Relaxed structures from a DFT study of C at the coherent interface of Ir(111) with Ru(0001)

They can include metastable forms and reference structures, such as a clean host or a free molecule. Learned potentials proposed many of the starting structures, and made any amorphous part.

A periodic cell (CIr72Ru48), relaxed in r2SCAN with the first 24 atoms held:
121
Lattice="8.1561 4.7089 0 -8.1561 4.7089 0 0 0 21.8295" pbc="T T T"
Ru -1.365 2.355 18.34
Ru 1.353 2.355 18.34
Ru 4.072 2.355 18.34
Ru -5.443 4.709 18.34
Ru -2.725 4.709 18.34
Ru -0.006 4.709 18.34
Ru 2.713 4.709 18.34
Ru 5.431 4.709 18.34
Ru 8.15 4.709 18.34
Ru -1.365 7.064 18.34
Ru 1.353 7.064 18.34
Ru 4.072 7.064 18.34
Ir -0.006 1.57 20.512
Ir 2.712 1.57 20.512
Ir -4.084 3.924 20.512
Ir -1.365 3.924 20.512
Ir 1.353 3.924 20.512
Ir 4.072 3.924 20.512
Ir 6.791 3.924 20.512
Ir -2.725 6.279 20.512
Ir -0.006 6.279 20.512
Ir 2.713 6.279 20.512
Ir 5.431 6.279 20.512
Ir 1.353 8.633 20.512
Ir 1.353 0.785 0.924
Ir -2.725 3.14 0.924
Ir -0.006 3.14 0.925
Ir 2.713 3.14 0.924
Ir 5.432 3.14 0.923
Ir -4.084 5.494 0.924
Ir -1.365 5.494 0.925
Ir 1.353 5.494 0.924
Ir 4.072 5.494 0.925
Ir 6.791 5.494 0.925
Ir -0.006 7.849 0.925
Ir 2.713 7.848 0.925
Ir -1.366 2.356 3.135
Ir 1.354 2.354 3.134
Ir 4.074 2.356 3.135
Ir -5.443 4.71 3.134
Ir -2.726 4.711 3.132
Ir -0.006 4.707 3.132
Ir 2.713 4.707 3.132
Ir 5.434 4.711 3.132
Ir 8.151 4.71 3.134
Ir -1.362 7.065 3.132
Ir 1.354 7.063 3.135
Ir 4.07 7.065 3.132
Ir -0.012 1.572 5.343
Ir 2.717 1.572 5.342
Ir -4.083 3.923 5.343
Ir -1.367 3.926 5.347
Ir 1.352 3.926 5.343
Ir 4.071 3.926 5.347
Ir 6.787 3.922 5.343
Ir -2.723 6.277 5.347
Ir -0.01 6.277 5.347
Ir 2.713 6.276 5.347
Ir 5.428 6.277 5.347
Ir 1.352 8.627 5.343
Ir 1.353 0.785 7.523
Ir -2.725 3.139 7.556
Ir -0.012 3.141 7.555
Ir 2.716 3.14 7.556
Ir 5.431 3.139 7.556
Ir -4.082 5.497 7.556
Ir -1.367 5.493 7.557
Ir 1.353 5.494 7.556
Ir 4.071 5.493 7.557
Ir 6.786 5.498 7.555
Ir -0.005 7.843 7.555
Ir 2.711 7.843 7.555
Ir 1.352 2.458 9.742
Ir -5.354 4.656 9.742
Ir 8.059 4.656 9.739
Ir -1.403 2.375 9.799
Ir 4.108 2.375 9.799
Ir -2.71 4.715 9.825
Ir -0.02 4.718 9.825
Ir 2.725 4.718 9.824
Ir 5.416 4.716 9.824
Ir -1.367 7.046 9.824
Ir 1.352 7.021 9.799
Ir 4.073 7.047 9.825
C 1.35 0.783 10.827
Ru -2.716 1.572 11.999
Ru -0.076 1.607 12.036
Ru 2.777 1.607 12.034
Ru -4.065 3.909 12.01
Ru -1.367 3.91 11.999
Ru 1.35 3.948 12.01
Ru 4.068 3.91 11.999
Ru 6.765 3.909 12.009
Ru -2.739 6.282 11.999
Ru 0.001 6.285 11.999
Ru 2.699 6.285 11.999
Ru 1.35 8.554 12.036
Ru 1.351 2.364 14.13
Ru -5.437 4.703 14.13
Ru -2.724 4.709 14.116
Ru -0.011 4.711 14.116
Ru 2.713 4.71 14.116
Ru 5.426 4.709 14.116
Ru 8.139 4.702 14.131
Ru -1.369 7.059 14.116
Ru 4.071 7.059 14.116
Ru -1.382 2.361 14.152
Ru 4.084 2.362 14.152
Ru 1.351 7.046 14.152
Ru -0.008 1.569 16.234
Ru 2.711 1.569 16.234
Ru -4.082 3.922 16.239
Ru -1.367 3.929 16.237
Ru 1.352 3.927 16.239
Ru 4.071 3.928 16.238
Ru 6.786 3.922 16.24
Ru -2.722 6.276 16.238
Ru -0.013 6.275 16.237
Ru 2.715 6.275 16.237
Ru 5.425 6.275 16.237
Ru 1.351 8.632 16.234

A periodic cell (CIr72Ru48), relaxed in r2SCAN with the first 24 atoms held:
121
Lattice="8.1561 4.7089 0 -8.1561 4.7089 0 0 0 21.8295" pbc="T T T"
Ru -1.365 2.355 18.34
Ru 1.353 2.355 18.34
Ru 4.072 2.355 18.34
Ru -5.443 4.709 18.34
Ru -2.725 4.709 18.34
Ru -0.006 4.709 18.34
Ru 2.713 4.709 18.34
Ru 5.431 4.709 18.34
Ru 8.15 4.709 18.34
Ru -1.365 7.064 18.34
Ru 1.353 7.064 18.34
Ru 4.072 7.064 18.34
Ir -0.006 1.57 20.512
Ir 2.712 1.57 20.512
Ir -4.084 3.924 20.512
Ir -1.365 3.924 20.512
Ir 1.353 3.924 20.512
Ir 4.072 3.924 20.512
Ir 6.791 3.924 20.512
Ir -2.725 6.279 20.512
Ir -0.006 6.279 20.512
Ir 2.713 6.279 20.512
Ir 5.431 6.279 20.512
Ir 1.353 8.633 20.512
Ir 1.354 0.785 0.925
Ir -2.725 3.14 0.926
Ir -0.006 3.14 0.925
Ir 2.714 3.14 0.926
Ir 5.433 3.14 0.924
Ir -4.084 5.495 0.924
Ir -1.365 5.493 0.924
Ir 1.354 5.493 0.924
Ir 4.073 5.495 0.924
Ir 6.791 5.494 0.926
Ir -0.006 7.848 0.926
Ir 2.712 7.849 0.924
Ir -1.368 2.358 3.132
Ir 1.359 2.358 3.132
Ir 4.075 2.354 3.136
Ir -5.441 4.709 3.133
Ir -2.723 4.712 3.136
Ir -0.005 4.711 3.133
Ir 2.713 4.712 3.136
Ir 5.431 4.709 3.133
Ir 8.151 4.706 3.132
Ir -1.366 7.064 3.136
Ir 1.356 7.064 3.136
Ir 4.072 7.063 3.136
Ir -0.005 1.57 5.312
Ir 2.718 1.575 5.345
Ir -4.086 3.925 5.349
Ir -1.373 3.926 5.345
Ir 1.36 3.926 5.345
Ir 4.074 3.925 5.349
Ir -2.726 6.279 5.347
Ir -0.006 6.277 5.349
Ir 2.712 6.278 5.347
Ir 5.426 6.284 5.345
Ir -1.364 8.626 5.345
Ir 1.351 8.626 5.345
Ir -0.006 3.221 7.519
Ir -6.732 5.453 7.519
Ir 6.72 5.453 7.519
Ir -2.753 3.156 7.561
Ir 2.74 3.156 7.561
Ir -4.076 5.501 7.574
Ir -1.376 5.497 7.574
Ir 1.364 5.498 7.574
Ir 4.064 5.501 7.574
Ir -2.722 7.838 7.574
Ir -0.006 7.816 7.561
Ir 2.71 7.838 7.574
C -0.006 1.57 8.713
Ir -5.413 4.691 9.845
Ir -2.721 4.722 9.832
Ir -0.006 4.745 9.845
Ir 2.707 4.722 9.832
Ir 5.402 4.692 9.845
Ir -4.075 7.053 9.832
Ir -1.379 7.061 9.832
Ir 1.367 7.061 9.832
Ir 4.063 7.053 9.832
Ir -1.45 2.403 9.887
Ir 1.438 2.403 9.887
Ir -0.006 9.321 9.887
Ru -0.008 1.569 12.042
Ru -4.088 3.924 12.014
Ru -1.367 3.931 12.013
Ru 1.349 3.931 12.013
Ru 4.07 3.923 12.014
Ru 6.779 3.92 12.014
Ru -5.44 6.271 12.013
Ru -2.727 6.277 12.012
Ru -0.009 6.276 12.014
Ru 2.71 6.278 12.012
Ru 5.422 6.271 12.014
Ru 1.359 8.628 12.013
Ru -1.37 2.354 14.125
Ru 1.353 2.355 14.126
Ru 4.07 2.353 14.117
Ru -5.443 4.707 14.13
Ru -2.726 4.709 14.118
Ru -0.008 4.711 14.13
Ru 2.71 4.709 14.117
Ru 5.426 4.706 14.13
Ru 8.147 4.706 14.125
Ru -1.368 7.063 14.118
Ru 1.352 7.063 14.118
Ru 4.07 7.062 14.118
Ru -0.008 1.569 16.242
Ru 2.713 1.57 16.236
Ru -4.085 3.923 16.237
Ru -1.369 3.924 16.237
Ru 1.354 3.925 16.236
Ru 4.068 3.922 16.237
Ru 6.79 3.922 16.237
Ru -2.726 6.278 16.237
Ru -0.008 6.279 16.237
Ru 2.711 6.278 16.237
Ru 5.429 6.279 16.237
Ru 1.351 8.63 16.237

A periodic cell (CIr72Ru48), relaxed in r2SCAN with the first 24 atoms held:
121
Lattice="8.1561 4.7089 0 -8.1561 4.7089 0 0 0 21.8295" pbc="T T T"
Ru -1.365 2.355 18.34
Ru 1.353 2.355 18.34
Ru 4.072 2.355 18.34
Ru -5.443 4.709 18.34
Ru -2.725 4.709 18.34
Ru -0.006 4.709 18.34
Ru 2.713 4.709 18.34
Ru 5.431 4.709 18.34
Ru 8.15 4.709 18.34
Ru -1.365 7.064 18.34
Ru 1.353 7.064 18.34
Ru 4.072 7.064 18.34
Ir -0.006 1.57 20.512
Ir 2.712 1.57 20.512
Ir -4.084 3.924 20.512
Ir -1.365 3.924 20.512
Ir 1.353 3.924 20.512
Ir 4.072 3.924 20.512
Ir 6.791 3.924 20.512
Ir -2.725 6.279 20.512
Ir -0.006 6.279 20.512
Ir 2.713 6.279 20.512
Ir 5.431 6.279 20.512
Ir 1.353 8.633 20.512
Ir 1.354 0.786 0.92
Ir -2.725 3.14 0.921
Ir -0.006 3.139 0.92
Ir 2.714 3.14 0.92
Ir 5.433 3.14 0.919
Ir -4.083 5.495 0.92
Ir -1.365 5.493 0.92
Ir 1.354 5.494 0.921
Ir 4.072 5.495 0.921
Ir 6.791 5.494 0.921
Ir -0.006 7.849 0.921
Ir 2.712 7.849 0.92
Ir -1.366 2.356 3.128
Ir 1.356 2.356 3.127
Ir 4.079 2.359 3.121
Ir -5.442 4.711 3.127
Ir -2.723 4.71 3.128
Ir -0.005 4.704 3.121
Ir 2.714 4.71 3.128
Ir 5.431 4.711 3.127
Ir 8.151 4.71 3.126
Ir -1.364 7.063 3.127
Ir 1.354 7.063 3.128
Ir 4.068 7.068 3.121
Ir -0.006 1.575 5.329
Ir 2.722 1.576 5.322
Ir -4.082 3.923 5.342
Ir -1.366 3.927 5.342
Ir 1.352 3.927 5.342
Ir 4.07 3.923 5.342
Ir 6.786 3.922 5.329
Ir -2.728 6.278 5.342
Ir -0.007 6.267 5.322
Ir 2.715 6.278 5.342
Ir 5.421 6.284 5.322
Ir 1.357 8.631 5.329
Ir 1.385 0.803 7.506
Ir -2.726 3.142 7.55
Ir 1.355 5.492 7.55
Ir 6.76 5.512 7.507
Ir -0.006 7.813 7.507
Ir -0.006 3.137 7.557
Ir 2.714 3.142 7.551
Ir 5.434 3.141 7.556
Ir -4.082 5.494 7.551
Ir -1.368 5.493 7.551
Ir 4.07 5.493 7.551
Ir 2.711 7.85 7.557
Ir 8.15 4.709 9.515
Ir -1.379 2.372 9.795
Ir 1.366 2.372 9.797
Ir 4.073 2.355 9.81
Ir -5.422 4.712 9.797
Ir -2.725 4.708 9.808
Ir -0.006 4.71 9.811
Ir 2.712 4.71 9.808
Ir 5.41 4.712 9.796
Ir -1.374 7.044 9.796
Ir 1.361 7.044 9.795
Ir 4.072 7.063 9.811
C 8.148 4.709 11.379
Ru 2.72 1.574 11.994
Ru -4.073 3.924 11.985
Ru -1.376 3.934 11.985
Ru 1.359 3.934 11.984
Ru 4.056 3.923 11.984
Ru -2.734 6.266 11.984
Ru -0.008 6.268 11.994
Ru 2.716 6.265 11.985
Ru 5.421 6.283 11.994
Ru -0.009 1.735 12.113
Ru 6.645 3.84 12.113
Ru 1.494 8.548 12.113
Ru -1.398 2.37 14.139
Ru 1.384 2.369 14.138
Ru 4.068 2.353 14.124
Ru -5.416 4.729 14.138
Ru -2.726 4.708 14.114
Ru -0.008 4.712 14.123
Ru 2.711 4.708 14.114
Ru 5.4 4.727 14.139
Ru -1.365 7.028 14.139
Ru 1.35 7.028 14.139
Ru 4.073 7.061 14.123
Ru 8.148 4.708 14.152
Ru -0.007 1.576 16.235
Ru -4.079 3.922 16.24
Ru -1.368 3.93 16.24
Ru 1.354 3.93 16.24
Ru 4.065 3.922 16.241
Ru 6.783 3.92 16.236
Ru -2.73 6.274 16.241
Ru 2.716 6.274 16.24
Ru 1.358 8.63 16.235
Ru 2.715 1.572 16.253
Ru -0.008 6.273 16.253
Ru 5.425 6.28 16.254

A periodic cell (CIr72Ru48), relaxed in r2SCAN with the first 24 atoms held:
121
Lattice="8.1561 4.7089 0 -8.1561 4.7089 0 0 0 21.8295" pbc="T T T"
Ru -1.365 2.355 18.34
Ru 1.353 2.355 18.34
Ru 4.072 2.355 18.34
Ru -5.443 4.709 18.34
Ru -2.725 4.709 18.34
Ru -0.006 4.709 18.34
Ru 2.713 4.709 18.34
Ru 5.431 4.709 18.34
Ru 8.15 4.709 18.34
Ru -1.365 7.064 18.34
Ru 1.353 7.064 18.34
Ru 4.072 7.064 18.34
Ir -0.006 1.57 20.512
Ir 2.712 1.57 20.512
Ir -4.084 3.924 20.512
Ir -1.365 3.924 20.512
Ir 1.353 3.924 20.512
Ir 4.072 3.924 20.512
Ir 6.791 3.924 20.512
Ir -2.725 6.279 20.512
Ir -0.006 6.279 20.512
Ir 2.713 6.279 20.512
Ir 5.431 6.279 20.512
Ir 1.353 8.633 20.512
Ir 1.354 0.785 0.924
Ir -2.724 3.14 0.925
Ir -0.006 3.136 0.918
Ir 2.713 3.139 0.924
Ir 5.435 3.142 0.918
Ir -4.084 5.494 0.924
Ir -1.364 5.494 0.924
Ir 1.354 5.495 0.925
Ir 4.073 5.495 0.924
Ir 6.792 5.494 0.923
Ir -0.006 7.85 0.923
Ir 2.71 7.851 0.918
Ir -0.004 0.001 3.136
Ir -1.368 2.357 3.131
Ir 1.358 2.357 3.131
Ir 4.084 2.361 3.119
Ir -5.439 4.713 3.131
Ir -2.723 4.71 3.135
Ir -0.005 4.699 3.12
Ir 2.715 4.71 3.135
Ir 5.43 4.713 3.131
Ir -1.363 7.061 3.131
Ir 1.354 7.06 3.131
Ir 4.064 7.07 3.12
Ir -0.006 1.573 5.338
Ir 2.734 1.582 5.312
Ir -4.087 3.928 5.349
Ir -1.367 3.92 5.349
Ir 1.355 3.92 5.349
Ir 4.075 3.928 5.349
Ir 6.788 3.923 5.337
Ir -2.72 6.28 5.349
Ir -0.006 6.255 5.315
Ir 2.708 6.28 5.349
Ir 5.41 6.291 5.316
Ir 1.356 8.632 5.338
Ir 1.529 0.886 7.504
Ir 6.618 5.595 7.508
Ir -0.005 7.649 7.508
Ir -0.006 3.147 7.575
Ir 5.425 3.136 7.573
Ir -2.745 3.168 7.575
Ir 2.733 3.168 7.575
Ir -4.049 5.497 7.575
Ir -1.379 5.462 7.574
Ir 1.367 5.462 7.575
Ir 4.037 5.498 7.574
Ir 2.72 7.845 7.575
C -0.003 0.002 8.206
Ir -1.37 2.368 9.845
Ir 1.359 2.367 9.845
Ir 4.074 2.356 9.829
Ir -5.43 4.708 9.845
Ir -2.725 4.709 9.828
Ir -0.006 4.707 9.83
Ir 2.713 4.709 9.828
Ir 5.417 4.707 9.846
Ir -1.375 7.052 9.846
Ir 1.363 7.053 9.845
Ir 4.07 7.064 9.83
Ir 8.148 4.708 10.106
Ru 2.712 1.57 12.013
Ru -4.084 3.92 12.009
Ru -1.368 3.927 12.009
Ru 1.35 3.927 12.009
Ru 4.066 3.92 12.009
Ru -2.731 6.276 12.009
Ru -0.009 6.275 12.013
Ru 2.714 6.276 12.009
Ru 5.427 6.278 12.013
Ru -0.008 1.627 12.06
Ru 6.735 3.892 12.061
Ru 1.402 8.603 12.06
Ru -1.375 2.36 14.13
Ru 1.36 2.36 14.129
Ru 4.069 2.353 14.124
Ru -5.435 4.712 14.129
Ru -2.727 4.708 14.118
Ru -0.007 4.71 14.124
Ru 2.711 4.708 14.118
Ru 5.42 4.712 14.13
Ru 8.148 4.708 14.129
Ru -1.368 7.053 14.13
Ru 1.353 7.053 14.13
Ru 4.072 7.062 14.124
Ru -0.007 1.57 16.238
Ru 2.712 1.57 16.242
Ru -4.083 3.923 16.239
Ru -1.368 3.926 16.239
Ru 1.353 3.926 16.239
Ru 4.068 3.923 16.239
Ru 6.788 3.923 16.239
Ru -2.728 6.276 16.239
Ru -0.008 6.276 16.243
Ru 2.713 6.276 16.239
Ru 5.428 6.278 16.243
Ru 1.353 8.632 16.238

A periodic cell (CIr72Ru48), relaxed in r2SCAN with the first 24 atoms held:
121
Lattice="8.1561 4.7089 0 -8.1561 4.7089 0 0 0 21.8295" pbc="T T T"
Ru -1.365 2.355 18.34
Ru 1.353 2.355 18.34
Ru 4.072 2.355 18.34
Ru -5.443 4.709 18.34
Ru -2.725 4.709 18.34
Ru -0.006 4.709 18.34
Ru 2.713 4.709 18.34
Ru 5.431 4.709 18.34
Ru 8.15 4.709 18.34
Ru -1.365 7.064 18.34
Ru 1.353 7.064 18.34
Ru 4.072 7.064 18.34
Ir -0.006 1.57 20.512
Ir 2.712 1.57 20.512
Ir -4.084 3.924 20.512
Ir -1.365 3.924 20.512
Ir 1.353 3.924 20.512
Ir 4.072 3.924 20.512
Ir 6.791 3.924 20.512
Ir -2.725 6.279 20.512
Ir -0.006 6.279 20.512
Ir 2.713 6.279 20.512
Ir 5.431 6.279 20.512
Ir 1.353 8.633 20.512
Ir -2.726 3.139 0.929
Ir -0.008 3.138 0.921
Ir 2.716 3.138 0.92
Ir 5.433 3.139 0.928
Ir -6.802 5.484 0.911
Ir -4.082 5.494 0.929
Ir -1.373 5.5 0.911
Ir 1.354 5.498 0.92
Ir 4.081 5.499 0.911
Ir 6.79 5.494 0.929
Ir -0.005 7.85 0.929
Ir 2.713 7.85 0.928
Ir 1.355 2.317 3.097
Ir -4.081 2.359 3.138
Ir -1.363 2.356 3.143
Ir 4.074 2.356 3.143
Ir -5.438 4.707 3.138
Ir -2.727 4.709 3.138
Ir -0.038 4.73 3.097
Ir 2.749 4.73 3.097
Ir 5.437 4.71 3.138
Ir 8.149 4.707 3.138
Ir -1.365 7.069 3.138
Ir 1.355 7.065 3.144
Ir 1.355 3.926 5.115
Ir -0.011 1.562 5.356
Ir -6.803 3.928 5.364
Ir -4.085 3.925 5.368
Ir -1.374 3.924 5.356
Ir 4.08 3.925 5.356
Ir 6.791 3.924 5.368
Ir -5.441 6.27 5.356
Ir -2.722 6.277 5.364
Ir -0.012 6.286 5.356
Ir 2.717 6.286 5.357
Ir 5.428 6.277 5.364
C 1.352 3.924 7.006
Ir -2.762 3.137 7.585
Ir -5.428 3.173 7.584
Ir -6.803 5.485 7.586
Ir -4.064 5.463 7.585
Ir -1.373 5.498 7.586
Ir 4.079 5.498 7.586
Ir 6.769 5.463 7.585
Ir -2.688 7.845 7.584
Ir -0.023 7.881 7.585
Ir -0.187 3.035 7.681
Ir 2.891 3.035 7.681
Ir 1.352 5.7 7.681
Ir -0.007 0.005 9.848
Ir -5.44 4.715 9.848
Ir -2.721 4.706 9.848
Ir 5.429 4.705 9.848
Ir -1.359 7.064 9.848
Ir 4.067 7.063 9.848
Ir -1.383 2.345 9.893
Ir 1.354 2.351 9.868
Ir -0.009 4.712 9.868
Ir 2.718 4.712 9.867
Ir -4.063 7.052 9.892
Ir 1.354 7.088 9.892
Ru -0.01 1.564 12.024
Ru -6.805 3.941 12.031
Ru -4.086 3.923 12.017
Ru -1.372 3.924 12.024
Ru 1.351 3.923 12.02
Ru 4.074 3.924 12.023
Ru 6.789 3.923 12.017
Ru -5.444 6.273 12.023
Ru -2.712 6.269 12.031
Ru -0.012 6.281 12.023
Ru 2.713 6.28 12.023
Ru 5.413 6.269 12.03
Ru -1.37 2.352 14.126
Ru 1.352 2.356 14.127
Ru 4.073 2.352 14.126
Ru -5.443 4.709 14.127
Ru -2.727 4.707 14.128
Ru -0.006 4.708 14.127
Ru 2.71 4.707 14.127
Ru 5.431 4.708 14.127
Ru 8.147 4.709 14.128
Ru -1.366 7.064 14.127
Ru 1.351 7.066 14.126
Ru 4.07 7.064 14.127
Ru -0.008 1.57 16.239
Ru 2.711 1.57 16.24
Ru -4.086 3.923 16.24
Ru -1.366 3.923 16.239
Ru 1.352 3.924 16.241
Ru 4.07 3.923 16.239
Ru 6.789 3.924 16.24
Ru -2.726 6.278 16.239
Ru -0.006 6.278 16.24
Ru 2.711 6.278 16.239
Ru 5.43 6.278 16.24
Ru 1.352 8.633 16.239

A periodic cell (CIr72Ru48), relaxed in r2SCAN with the first 24 atoms held:
121
Lattice="8.1561 4.7089 0 -8.1561 4.7089 0 0 0 21.8295" pbc="T T T"
Ru -1.365 2.355 18.34
Ru 1.353 2.355 18.34
Ru 4.072 2.355 18.34
Ru -5.443 4.709 18.34
Ru -2.725 4.709 18.34
Ru -0.006 4.709 18.34
Ru 2.713 4.709 18.34
Ru 5.431 4.709 18.34
Ru 8.15 4.709 18.34
Ru -1.365 7.064 18.34
Ru 1.353 7.064 18.34
Ru 4.072 7.064 18.34
Ir -0.006 1.57 20.512
Ir 2.712 1.57 20.512
Ir -4.084 3.924 20.512
Ir -1.365 3.924 20.512
Ir 1.353 3.924 20.512
Ir 4.072 3.924 20.512
Ir 6.791 3.924 20.512
Ir -2.725 6.279 20.512
Ir -0.006 6.279 20.512
Ir 2.713 6.279 20.512
Ir 5.431 6.279 20.512
Ir 1.353 8.633 20.512
Ir 1.353 0.785 0.926
Ir -2.728 3.142 0.92
Ir -0.007 3.14 0.924
Ir 2.714 3.139 0.924
Ir 5.435 3.142 0.92
Ir -4.083 5.496 0.924
Ir -1.365 5.494 0.925
Ir 1.354 5.49 0.92
Ir 4.072 5.495 0.925
Ir 6.79 5.495 0.924
Ir -0.005 7.848 0.924
Ir 2.713 7.848 0.924
Ir -1.371 2.36 3.123
Ir 1.355 2.358 3.131
Ir 4.08 2.36 3.122
Ir -5.44 4.709 3.131
Ir -2.723 4.709 3.135
Ir -0.005 4.711 3.136
Ir 2.713 4.711 3.135
Ir 5.432 4.71 3.136
Ir 8.149 4.709 3.131
Ir -1.365 7.064 3.136
Ir 1.355 7.056 3.123
Ir 4.074 7.064 3.136
Ir -0.031 1.585 5.32
Ir 2.739 1.585 5.318
Ir -1.366 3.928 5.349
Ir 4.073 3.927 5.349
Ir -2.722 6.278 5.349
Ir -0.009 6.277 5.349
Ir 2.716 6.277 5.349
Ir 5.428 6.277 5.349
Ir 1.353 8.604 5.32
Ir -4.083 3.925 5.353
Ir 1.354 3.925 5.353
Ir 6.791 3.924 5.353
Ir 1.356 0.786 7.371
Ir -2.72 3.138 7.571
Ir 5.428 3.138 7.571
Ir -0.014 3.15 7.562
Ir 2.72 3.151 7.563
Ir -4.071 5.495 7.563
Ir -1.365 5.494 7.577
Ir 1.354 5.499 7.571
Ir 4.072 5.495 7.577
Ir 6.779 5.495 7.563
Ir -0.011 7.837 7.563
Ir 2.718 7.836 7.562
C 1.349 0.783 9.279
Ir -1.371 2.357 9.83
Ir 4.076 2.357 9.831
Ir -2.681 4.7 9.831
Ir 5.386 4.7 9.831
Ir -0.023 4.75 9.831
Ir 2.727 4.752 9.831
Ir -1.396 7.029 9.831
Ir 4.099 7.029 9.831
Ir 1.353 7.058 9.83
Ir 1.352 2.58 9.895
Ir -5.249 4.596 9.895
Ir 7.952 4.595 9.9
Ru -0.014 1.572 12.021
Ru 2.714 1.571 12.02
Ru -4.059 3.906 12.046
Ru -1.36 3.922 12.013
Ru 4.061 3.921 12.013
Ru 6.757 3.905 12.048
Ru 1.35 3.956 12.046
Ru -2.733 6.271 12.013
Ru -0.013 6.285 12.013
Ru 2.713 6.285 12.013
Ru 5.433 6.27 12.013
Ru 1.351 8.625 12.021
Ru -1.365 2.351 14.117
Ru 1.351 2.354 14.12
Ru 4.066 2.351 14.118
Ru -5.445 4.707 14.12
Ru -2.718 4.71 14.127
Ru -0.014 4.715 14.128
Ru 2.717 4.715 14.127
Ru 5.42 4.71 14.127
Ru 8.147 4.708 14.12
Ru -1.371 7.053 14.127
Ru 1.35 7.066 14.117
Ru 4.073 7.054 14.128
Ru -0.007 1.568 16.238
Ru 2.71 1.569 16.236
Ru -4.085 3.923 16.236
Ru -1.368 3.922 16.239
Ru 1.352 3.924 16.236
Ru 4.07 3.921 16.239
Ru 6.788 3.923 16.236
Ru -2.728 6.279 16.239
Ru -0.006 6.279 16.239
Ru 2.709 6.278 16.239
Ru 5.431 6.279 16.239
Ru 1.351 8.633 16.238

A periodic cell (CIr71Ru48), relaxed in r2SCAN with the first 24 atoms held:
120
Lattice="8.1561 4.7089 0 -8.1561 4.7089 0 0 0 21.8295" pbc="T T T"
Ru -1.365 2.355 18.34
Ru 1.353 2.355 18.34
Ru 4.072 2.355 18.34
Ru -5.443 4.709 18.34
Ru -2.725 4.709 18.34
Ru -0.006 4.709 18.34
Ru 2.713 4.709 18.34
Ru 5.431 4.709 18.34
Ru 8.15 4.709 18.34
Ru -1.365 7.064 18.34
Ru 1.353 7.064 18.34
Ru 4.072 7.064 18.34
Ir -0.006 1.57 20.512
Ir 2.712 1.57 20.512
Ir -4.084 3.924 20.512
Ir -1.365 3.924 20.512
Ir 1.353 3.924 20.512
Ir 4.072 3.924 20.512
Ir 6.791 3.924 20.512
Ir -2.725 6.279 20.512
Ir -0.006 6.279 20.512
Ir 2.713 6.279 20.512
Ir 5.431 6.279 20.512
Ir 1.353 8.633 20.512
Ir 1.355 0.785 0.93
Ir -2.725 3.14 0.928
Ir -0.006 3.14 0.931
Ir 2.713 3.14 0.932
Ir 5.431 3.139 0.93
Ir -4.084 5.494 0.932
Ir -1.365 5.496 0.931
Ir 1.355 5.495 0.93
Ir 4.071 5.493 0.933
Ir 6.791 5.495 0.93
Ir -0.006 7.849 0.933
Ir 2.713 7.849 0.932
Ir -0.007 0.003 3.139
Ir -1.365 2.356 3.145
Ir 1.352 2.356 3.139
Ir 4.073 2.353 3.142
Ir -2.723 4.71 3.141
Ir -0.006 4.712 3.141
Ir 5.431 4.71 3.141
Ir 1.356 7.066 3.142
Ir 4.073 7.065 3.141
Ir -5.44 4.708 3.155
Ir 2.707 4.707 3.154
Ir -1.366 7.072 3.154
Ir -0.01 1.572 5.36
Ir 2.708 1.575 5.364
Ir -4.089 3.926 5.359
Ir -1.363 3.922 5.355
Ir 1.349 3.922 5.364
Ir 4.074 3.923 5.358
Ir 6.79 3.929 5.365
Ir -2.727 6.275 5.358
Ir -0.004 6.277 5.359
Ir 2.714 6.281 5.358
Ir 5.434 6.278 5.356
Ir 1.346 8.634 5.363
Ir -2.709 3.131 7.548
Ir -1.363 0.806 7.606
Ir 1.334 0.796 7.578
Ir -5.443 3.143 7.579
Ir -0.023 3.127 7.605
Ir 2.708 3.143 7.571
Ir 5.435 3.139 7.568
Ir -4.087 5.492 7.58
Ir -1.353 5.478 7.57
Ir 1.355 5.492 7.568
Ir 4.092 5.49 7.569
Ir -0.013 7.85 7.571
Ir 4.047 7.016 9.748
Ir -0.024 0.026 9.822
Ir 1.32 2.357 9.821
Ir 4.049 2.373 9.83
Ir -5.495 4.739 9.811
Ir 0.023 4.708 9.797
Ir 2.699 4.721 9.826
Ir 5.447 4.685 9.798
Ir -2.698 4.756 9.75
Ir -1.383 7.068 9.827
Ir 1.325 7.074 9.83
C -2.616 3.075 10.759
Ru -0.019 1.572 11.986
Ru -6.79 3.927 11.996
Ru -4.116 3.94 11.993
Ru -1.316 3.93 12.002
Ru 1.336 3.92 11.979
Ru 4.076 3.936 11.997
Ru 6.783 3.937 11.98
Ru 5.449 6.227 12.004
Ru -5.443 6.26 11.997
Ru -2.731 6.302 12.007
Ru -0.017 6.264 11.998
Ru 2.686 6.266 12.007
Ru -1.353 2.346 14.111
Ru 1.351 2.353 14.099
Ru 4.069 2.357 14.111
Ru -5.447 4.71 14.134
Ru -2.723 4.712 14.115
Ru 0.014 4.712 14.14
Ru 2.713 4.703 14.108
Ru 5.438 4.689 14.14
Ru 8.149 4.709 14.099
Ru -1.362 7.063 14.109
Ru 1.348 7.062 14.111
Ru 4.068 7.057 14.114
Ru -0.004 1.567 16.234
Ru 2.713 1.571 16.231
Ru -4.082 3.921 16.223
Ru -1.363 3.921 16.227
Ru 1.358 3.917 16.23
Ru 4.067 3.92 16.233
Ru -2.723 6.28 16.236
Ru -0.006 6.282 16.233
Ru 2.711 6.275 16.236
Ru 5.433 6.276 16.228
Ru -1.358 8.631 16.23
Ru 1.351 8.63 16.231
